Relaxed surfaces of PbSnTe2 (P4/mmm)

Miller indices refer to the conventional cell with roughly a = 4.6 Å, c = 6.5 Å. A slab's termination, or an adsorbate's site, needn't be the most stable one. Unless it was free, the lattice is the bulk crystal's, which may come from another functional.

A (114) slab (8 Pb, 8 Sn and 16 Te atoms), relaxed in r2SCAN+rVV10:
32
Lattice="6.4157 0 0 0 14.3452 0 0 0 24.4602" pbc="T T F"
Te 3.208 4.269 7.221
Te 0 11.641 7.261
Sn 0 4.239 7.515
Pb 3.208 11.507 7.462
Te 0 1.501 8.537
Te 3.208 8.698 8.614
Sn 3.208 1.706 8.664
Pb 0 8.859 8.656
Pb 3.208 5.67 9.922
Sn 0 12.78 9.965
Te 0 5.767 10.067
Te 3.208 12.862 10.144
Pb 0 2.819 11.357
Te 3.208 2.826 11.422
Sn 3.208 10.048 11.365
Te 0 10.042 11.457
Te 0 0.04 13.038
Te 3.208 7.169 13.003
Pb 3.208 0.048 13.103
Sn 0 7.164 13.095
Te 0 4.35 14.316
Te 3.208 11.445 14.394
Sn 3.208 4.432 14.495
Pb 0 11.542 14.539
Sn 0 1.16 15.796
Pb 3.208 8.353 15.804
Te 0 8.514 15.846
Te 3.208 1.365 15.924
Sn 3.208 12.973 16.945
Pb 0 5.705 16.998
Te 3.208 5.571 17.199
Te 0 12.942 17.239

A (310) slab (8 Pb, 8 Sn and 16 Te atoms), relaxed in r2SCAN+rVV10:
32
Lattice="6.4141 0 0 0 14.3459 0 0 0 24.4621" pbc="T T F"
Te 0 12.863 7.167
Te 3.207 5.675 7.314
Pb 0 5.735 7.455
Sn 3.207 12.974 7.522
Te 0 8.544 8.516
Pb 0 1.181 8.666
Te 3.207 1.36 8.662
Sn 3.207 8.34 8.681
Pb 0 11.543 9.892
Sn 3.207 4.434 9.983
Te 0 4.288 10.101
Te 3.207 11.513 10.094
Pb 0 7.23 11.366
Te 3.207 7.209 11.424
Sn 3.207 14.332 11.372
Te 0 14.344 11.478
Te 3.207 2.833 13.038
Te 0 10.044 12.984
Pb 0 2.812 13.096
Sn 3.207 10.057 13.09
Te 0 5.754 14.361
Te 3.207 12.875 14.368
Sn 3.207 5.608 14.479
Pb 0 12.845 14.57
Sn 3.207 1.702 15.781
Te 3.207 8.682 15.8
Pb 0 8.861 15.796
Te 0 1.498 15.946
Sn 3.207 11.414 16.94
Pb 0 4.308 17.007
Te 3.207 4.367 17.148
Te 0 11.525 17.295

A (221) slab (14 Pb, 14 Sn and 28 Te atoms), relaxed in r2SCAN+rVV10:
56
Lattice="6.4157 0 0 0 26.4465 0 0 0 25.3121" pbc="T T F"
Te 3.208 2.199 7.29
Sn 0 2.44 7.486
Te 0 5.346 7.896
Te 3.208 18.731 7.967
Pb 3.208 5.155 8.093
Pb 0 18.761 8.231
Te 3.208 8.508 8.813
Te 0 21.689 8.842
Sn 3.208 21.5 8.933
Sn 0 8.64 9.011
Te 3.208 24.895 9.477
Te 0 11.659 9.553
Pb 0 24.847 9.636
Pb 3.208 11.507 9.687
Sn 3.208 1.394 10.085
Te 0 1.527 10.294
Te 3.208 14.699 10.343
Sn 0 14.634 10.469
Pb 3.208 17.756 10.891
Pb 0 4.689 10.963
Te 3.208 4.667 11.11
Te 0 17.854 11.118
Sn 3.208 7.69 11.645
Te 0 7.777 11.788
Te 3.208 20.967 11.928
Sn 0 20.934 11.958
Pb 3.208 24.152 12.546
Te 0 24.094 12.601
Te 3.208 10.907 12.711
Pb 0 10.849 12.766
Te 0 14.034 13.384
Sn 3.208 14.067 13.354
Te 3.208 0.777 13.524
Sn 0 0.864 13.667
Te 0 3.887 14.202
Te 3.208 17.146 14.194
Pb 3.208 3.866 14.349
Pb 0 17.244 14.421
Sn 3.208 20.367 14.843
Te 3.208 7.027 15.018
Te 0 20.302 14.969
Sn 0 7.16 15.227
Pb 0 23.493 15.625
Pb 3.208 10.153 15.676
Te 0 10.106 15.835
Te 3.208 23.342 15.759
Sn 3.208 26.36 16.301
Sn 0 13.5 16.379
Te 0 0.046 16.499
Te 3.208 13.312 16.47
Pb 3.208 16.239 17.081
Pb 0 3.399 17.22
Te 0 16.27 17.345
Te 3.208 3.208 17.416
Sn 3.208 6.114 17.826
Te 0 6.355 18.022

A (320) slab (18 Pb, 18 Sn and 36 Te atoms), relaxed in r2SCAN+rVV10:
72
Lattice="6.4141 0 0 0 32.7137 0 0 0 25.744" pbc="T T F"
Te 3.207 32.651 7.316
Pb 0 0.058 7.43
Te 0 3.043 7.751
Te 0 19.476 7.778
Sn 3.207 2.86 8.005
Sn 3.207 19.684 8.108
Te 3.207 6.266 8.511
Te 3.207 22.604 8.537
Pb 0 6.308 8.644
Pb 0 22.425 8.601
Te 0 9.407 9.02
Te 0 25.774 9.09
Sn 3.207 9.244 9.278
Sn 3.207 25.899 9.359
Te 3.207 12.564 9.791
Pb 0 28.722 9.817
Te 3.207 28.902 9.79
Pb 0 12.592 9.861
Sn 3.207 32.021 10.183
Te 0 15.657 10.337
Te 0 32.034 10.361
Sn 3.207 15.443 10.485
Pb 0 18.795 10.728
Pb 0 2.47 10.823
Te 3.207 2.494 10.941
Te 3.207 18.89 10.964
Sn 3.207 5.599 11.386
Sn 3.207 21.915 11.487
Te 0 5.612 11.594
Te 0 21.96 11.616
Pb 0 8.805 12.051
Te 3.207 8.791 12.182
Pb 0 25.045 12.214
Te 3.207 25.172 12.264
Sn 3.207 11.879 12.832
Te 0 11.932 12.87
Te 0 28.331 12.874
Sn 3.207 28.384 12.912
Te 3.207 15.091 13.48
Pb 0 15.218 13.53
Te 3.207 31.472 13.562
Pb 0 31.458 13.693
Te 0 1.937 14.15
Te 0 18.303 14.128
Sn 3.207 18.348 14.257
Sn 3.207 1.95 14.358
Te 3.207 5.056 14.803
Te 3.207 21.373 14.78
Pb 0 5.08 14.921
Pb 0 21.468 15.015
Sn 3.207 24.82 15.259
Te 0 8.229 15.383
Te 0 24.606 15.407
Sn 3.207 8.242 15.561
Pb 0 11.541 15.927
Pb 0 27.671 15.883
Te 3.207 11.361 15.954
Te 3.207 27.699 15.953
Sn 3.207 14.364 16.385
Sn 3.207 31.019 16.466
Te 0 14.489 16.654
Te 0 30.856 16.724
Pb 0 1.242 17.1
Pb 0 17.838 17.143
Te 3.207 1.283 17.233
Te 3.207 17.659 17.207
Sn 3.207 20.579 17.636
Sn 3.207 4.69 17.739
Te 0 4.507 17.993
Te 0 20.787 17.966
Pb 0 7.492 18.314
Te 3.207 7.612 18.428

A (321) slab (18 Pb, 18 Sn and 36 Te atoms), relaxed in r2SCAN+rVV10:
72
Lattice="9.072 0 0 -4.5415 23.5701 0 0 0 25.5322" pbc="T T F"
Pb -0.008 10.342 7.492
Sn 2.243 22.029 7.553
Te 2.195 8.337 7.767
Te 0.013 20.126 7.773
Te 6.838 8.375 7.913
Te 4.545 20.246 7.878
Pb 2.328 18.136 8.533
Pb 4.509 6.104 8.642
Sn -0.006 6.389 8.563
Sn -2.152 17.829 8.699
Te 6.733 3.889 8.984
Te 4.556 15.705 9.044
Te 2.285 3.935 9.106
Te 0.039 15.746 9.104
Pb 0.026 1.797 9.775
Sn 4.452 2.014 9.801
Pb -2.258 13.717 9.802
Sn 2.52 13.619 9.875
Te -2.302 23.163 10.248
Te -0.008 11.361 10.337
Te 4.583 11.412 10.342
Te 2.288 23.123 10.326
Pb 2.342 9.245 10.731
Pb -0.06 20.993 10.742
Sn 4.604 21.084 10.708
Sn 6.813 9.221 10.792
Te 0.015 7.024 11.467
Te 4.532 7.009 11.511
Te -2.24 18.75 11.462
Te 2.246 18.799 11.512
Pb 6.839 4.838 11.934
Sn 0.072 16.694 11.963
Sn 2.223 4.855 12.143
Pb 4.515 16.666 12.194
Te 0.001 2.63 12.727
Te 4.526 2.64 12.773
Te -2.272 14.394 12.805
Te 2.276 14.384 12.76
Pb 2.286 0.358 13.338
Sn 4.578 12.169 13.39
Sn 6.729 0.33 13.569
Pb -0.038 12.186 13.598
Te 2.27 10.015 14.021
Te 0.014 21.795 14.021
Te 6.786 10 14.066
Te 4.5 21.844 14.07
Sn -0.012 7.803 14.74
Pb 4.459 7.779 14.801
Sn -2.345 19.51 14.824
Pb 2.32 19.601 14.791
Te 2.218 5.612 15.19
Te 6.809 5.663 15.195
Te -0.028 17.471 15.207
Te 4.561 17.431 15.284
Pb -0.012 3.307 15.73
Sn 4.282 3.405 15.657
Sn 2.349 15.01 15.731
Pb -2.297 15.227 15.757
Te 6.762 1.278 16.428
Te 4.516 13.089 16.426
Te 2.245 1.319 16.489
Te 0.068 13.135 16.549
Sn 4.411 22.765 16.833
Pb 2.292 10.92 16.89
Sn 6.807 10.635 16.969
Pb -0.068 22.458 17
Te -0.037 8.649 17.619
Te -2.285 20.348 17.654
Te 4.606 8.687 17.765
Te 2.247 20.468 17.76
Pb 6.809 6.682 18.04
Sn 0.017 18.565 17.979

A (101) slab (8 Pb, 8 Sn and 16 Te atoms), relaxed in r2SCAN+rVV10:
32
Lattice="7.8563 0 0 0 9.0731 0 0 0 29.2352" pbc="T T F"
Pb 5.203 0.022 7.52
Sn 1.205 6.79 7.612
Te 3.86 6.781 8.961
Te 4.055 2.291 9.065
Te 7.807 4.608 9.078
Te 7.795 9.034 9.09
Pb 2.74 0.052 10.854
Pb 2.467 4.502 10.92
Sn 6.663 6.725 10.912
Sn 6.361 2.304 11.005
Te 1.29 6.812 12.73
Te 5.216 0.031 12.781
Te 1.35 2.244 12.791
Te 5.205 4.53 12.778
Sn 3.919 2.253 14.545
Pb 7.855 4.536 14.576
Sn 3.932 6.789 14.691
Pb 7.853 9.072 14.659
Te 6.501 6.781 16.444
Te 6.562 2.276 16.505
Te 2.635 4.567 16.454
Te 2.646 9.066 16.457
Sn 1.491 6.841 18.23
Sn 1.188 2.189 18.323
Pb 5.384 9.039 18.315
Pb 5.111 4.589 18.382
Te 0.056 4.497 20.145
Te 0.045 0.071 20.157
Te 3.796 6.827 20.17
Te 3.991 2.244 20.274
Sn 6.646 2.254 21.623
Pb 2.648 4.558 21.715

A (320) slab (18 Pb, 18 Sn and 36 Te atoms), relaxed in r2SCAN+rVV10:
72
Lattice="12.8282 0 0 0 16.3568 0 0 0 25.744" pbc="T T F"
Te 0.267 15.636 7.151
Sn 3.104 15.853 7.531
Te 3.162 2.453 7.935
Te 9.599 2.481 7.948
Pb 12.798 2.252 7.968
Pb 6.422 2.602 8.051
Te 6.321 5.597 8.379
Te 12.769 5.61 8.396
Sn 9.741 5.402 8.614
Sn 3.259 5.714 8.72
Pb 0.05 8.648 9.242
Te 3.171 8.783 9.157
Te 9.609 8.838 9.173
Pb 6.435 8.806 9.282
Te 6.302 11.927 9.684
Te 12.731 11.852 9.723
Sn 9.802 11.75 9.904
Sn 3.37 11.805 9.891
Pb 12.785 14.962 10.109
Pb 6.456 14.996 10.412
Te 3.158 15.094 10.419
Te 9.578 15.101 10.395
Sn 9.651 1.723 10.798
Sn 3.222 1.84 10.871
Te 12.779 1.797 10.986
Te 6.354 1.85 10.976
Pb 0.009 4.93 11.388
Pb 6.427 5.034 11.459
Te 3.194 5.023 11.561
Te 9.607 5.048 11.556
Sn 9.597 8.071 12.057
Te 6.37 8.156 12.227
Sn 3.231 8.112 12.288
Te 12.771 8.132 12.292
Pb 0.003 11.322 12.85
Te 3.176 11.293 12.843
Pb 6.417 11.326 12.894
Te 9.59 11.355 12.901
Te 6.357 14.516 13.452
Sn 9.645 14.536 13.456
Te 12.784 14.492 13.517
Sn 3.183 14.577 13.687
Te 3.192 1.243 14.188
Te 9.608 1.268 14.183
Pb 0.012 1.257 14.285
Pb 6.423 1.362 14.356
Te 12.768 4.441 14.768
Te 6.365 4.494 14.758
Sn 9.636 4.452 14.873
Sn 3.237 4.568 14.946
Te 3.163 7.547 15.349
Te 9.572 7.554 15.325
Pb 0.042 7.652 15.332
Pb 6.37 7.686 15.635
Sn 3.388 10.898 15.84
Sn 9.785 10.843 15.853
Te 6.316 10.796 16.021
Te 12.716 10.721 16.06
Pb 0.021 13.842 16.462
Pb 6.465 14 16.502
Te 3.195 13.81 16.571
Te 9.585 13.865 16.586
Sn 9.673 0.578 17.024
Sn 3.327 0.889 17.13
Te 6.355 0.681 17.348
Te 12.735 0.694 17.365
Pb 0.007 3.689 17.693
Te 3.185 3.811 17.796
Te 9.576 3.838 17.809
Pb 6.384 4.039 17.775
Sn 9.518 6.795 18.213
Te 6.681 7.012 18.593

A (105) slab (9 Pb, 9 Sn and 18 Te atoms), relaxed in r2SCAN+rVV10 with the first 18 atoms held:
36
Lattice="4.5366 0 0 0 23.5723 0 0 0 27.9986" pbc="T T F"
Te 0 6.983 11.53
Te 2.268 18.77 11.53
Sn 2.268 4.801 12.148
Pb 0 16.587 12.148
Te 0 2.618 12.765
Te 2.268 14.404 12.765
Sn 2.268 0.435 13.382
Pb 0 12.221 13.382
Te 2.268 10.039 13.999
Te 0 21.825 13.999
Pb 0 7.856 14.617
Sn 2.268 19.642 14.617
Te 2.268 5.673 15.234
Te 0 17.459 15.234
Pb 0 3.491 15.851
Sn 2.268 15.277 15.851
Te 2.268 1.308 16.468
Te 0 13.094 16.468
Sn 2.268 22.055 7.569
Te 0 20.111 7.796
Sn 2.268 17.683 8.795
Te 0 15.683 9.108
Sn 2.268 13.388 9.981
Te 2.268 23.262 10.243
Te 0 11.331 10.354
Pb 0 21.185 10.764
Sn 2.268 9.109 11.188
Pb 0 22.742 16.887
Sn 2.268 10.738 17.233
Te 2.268 20.506 17.59
Te 0 8.732 17.743
Pb 0 18.42 18.1
Te 2.268 16.14 18.846
Pb 0 14.087 19.289
Te 2.268 11.696 20.218
Pb 0 9.707 20.531
